Relaxed crystal structures

Zr4VNi4P4 (I4/m), relaxed in r2SCAN:
{"group": "I4/m", "cell": {"a": 10.04, "c": 3.655}, "sites": [["Zr", "8h", 0.3029, 0.3732, 0], ["V", "2a", 0, 0, 0], ["Ni", "8h", 0.108, 0.5803, 0], ["P", "8h", 0.0561, 0.2578, 0]]}
